Relaxed structures from a DFT study of a 5-layer stack of WS2 in AbA BcB CbC BcB CaC stacking; sites lettered from the bottom, anions in capitals

They can include metastable forms, forms that only their symmetry keeps from distorting, and reference structures, such as a clean host or a free molecule. Many lattices were held, and may come from another functional.

A free-standing sheet (10 S and 5 W atoms), relaxed in r2SCAN+rVV10:
15
Lattice="2.7482 -1.5867 0 2.7482 1.5867 0 0 0 43" pbc="T T F"
S 0 0 7.424
W 1.832 0 8.989
S 0 0 10.554
S 1.832 0 13.68
W 3.664 0 15.244
S 1.832 0 16.81
S 3.664 0 19.935
W 1.832 0 21.5
S 3.664 0 23.065
S 1.832 0 26.19
W 3.664 0 27.756
S 1.832 0 29.32
S 3.664 0 32.447
W 0 0 34.011
S 3.664 0 35.576

A free-standing sheet (10 S and 5 W atoms), relaxed in rev-vdW-DF2:
15
Lattice="2.7455 -1.5851 0 2.7455 1.5851 0 0 0 43" pbc="T T F"
S 0 0 7.497
W 1.83 0 9.075
S 0 0 10.655
S 1.83 0 13.706
W 3.661 0 15.284
S 1.83 0 16.865
S 3.661 0 19.92
W 1.83 0 21.5
S 3.661 0 23.08
S 1.83 0 26.135
W 3.661 0 27.715
S 1.83 0 29.295
S 3.661 0 32.346
W 0 0 33.925
S 3.661 0 35.504

A free-standing sheet (10 S and 5 W atoms), relaxed in optB86b-vdW:
15
Lattice="2.7439 -1.5842 0 2.7439 1.5842 0 0 0 43" pbc="T T F"
S 0 0 7.46
W 1.829 0 9.039
S 0 0 10.619
S 1.829 0 13.686
W 3.659 0 15.265
S 1.829 0 16.846
S 3.659 0 19.919
W 1.829 0 21.5
S 3.659 0 23.08
S 1.829 0 26.154
W 3.659 0 27.734
S 1.829 0 29.315
S 3.659 0 32.382
W 0 0 33.961
S 3.659 0 35.54

A free-standing sheet (10 S and 5 W atoms), relaxed in LDA:
15
Lattice="2.7114 -1.5654 0 2.7114 1.5654 0 0 0 43" pbc="T T F"
S 0 0 7.78
W 1.808 0 9.345
S 0 0 10.911
S 1.808 0 13.852
W 3.615 0 15.418
S 1.808 0 16.985
S 3.615 0 19.933
W 1.808 0 21.499
S 3.615 0 23.066
S 1.808 0 26.015
W 3.615 0 27.582
S 1.808 0 29.148
S 3.615 0 32.091
W 0 0 33.656
S 3.615 0 35.221
